Relaxed surfaces of Na7O4H (R3m)

Miller indices refer to the conventional cell with roughly a = 7.8 Å, c = 9.5 Å. A slab's termination, or an adsorbate's site, needn't be the most stable one. Unless it was free, the lattice is the bulk crystal's, which may come from another functional.

A (0001) slab (4 H, 28 Na and 16 O atoms), relaxed in r2SCAN with the first 24 atoms held:
48
Lattice="8.0678 0 0 -4.0339 6.9869 0 0 0 25.2758" pbc="T T F"
Na -2.008 3.499 10.359
Na 2.008 3.499 10.359
Na 0 6.976 10.359
O 2.152 1.242 10.988
O 5.916 1.242 10.988
O 4.034 4.502 10.988
O 0 4.658 11.002
Na 0 1.921 11.58
Na -2.371 6.027 11.58
Na 2.371 6.027 11.58
Na 4.034 2.329 11.689
H 0 4.658 11.968
Na 2.026 1.17 13.308
Na 6.042 1.17 13.308
Na 4.034 4.647 13.308
O 0 2.173 13.937
O -2.152 5.9 13.937
O 2.152 5.9 13.937
O 4.034 2.329 13.951
Na -1.663 3.698 14.529
Na 1.663 3.698 14.529
Na 0 6.578 14.529
Na 0 0 14.638
H 4.034 2.329 14.917
Na 0 2.465 7.251
Na -1.899 5.754 7.251
Na 1.899 5.754 7.251
O 0 0 7.707
O -1.855 3.587 8.092
O 1.855 3.587 8.092
O 0 6.8 8.092
Na 2.375 1.371 8.533
Na 5.692 1.371 8.533
Na 4.034 4.244 8.533
H 0 0 8.674
Na 0 4.658 8.771
Na 0 2.372 16.255
Na -1.98 5.801 16.255
Na 1.98 5.801 16.255
O -1.892 3.565 16.907
O 1.892 3.565 16.907
O 0 6.843 16.907
O 0 0 16.993
Na 2.469 1.426 17.292
Na 5.599 1.426 17.292
Na 4.034 4.136 17.292
Na 0 4.658 17.798
H 0 0 17.955

A (01-12) slab (3 H, 21 Na and 12 O atoms), relaxed in r2SCAN with the first 12 atoms held:
36
Lattice="5.513 0 0 0 8.0678 0 0 0 24.4928" pbc="T T F"
Na 4.435 1.663 11.147
Na 4.435 6.405 11.147
O 0.387 4.034 11.391
O 0.526 0 11.463
Na 1.711 2.026 11.468
Na 1.711 6.042 11.468
H 5.384 4.034 12.207
Na 1.988 0 13.218
O 3.281 1.882 13.207
O 3.281 6.186 13.207
Na 4.676 0 13.345
Na 2.391 4.034 13.344
Na 1.472 2.152 7.631
Na 1.472 5.916 7.631
O 0.259 0 7.823
Na 4.419 2.051 7.757
O 0.15 4.034 7.809
Na 4.419 6.017 7.757
H 5.435 0 8.736
O 2.913 2.143 9.391
O 2.913 5.925 9.391
Na 1.61 4.034 9.542
Na 2.045 0 9.616
Na 4.263 4.034 9.641
Na 4.885 2.394 14.881
Na 4.885 5.674 14.881
O 0.711 0 14.999
Na 2.142 1.926 15.321
O 1 4.034 15.255
Na 2.142 6.142 15.321
H 0.291 0 15.864
O 3.782 2.167 16.838
O 3.782 5.901 16.838
Na 2.524 4.034 17.041
Na 5.093 4.034 17.14
Na 3.775 0 17.446
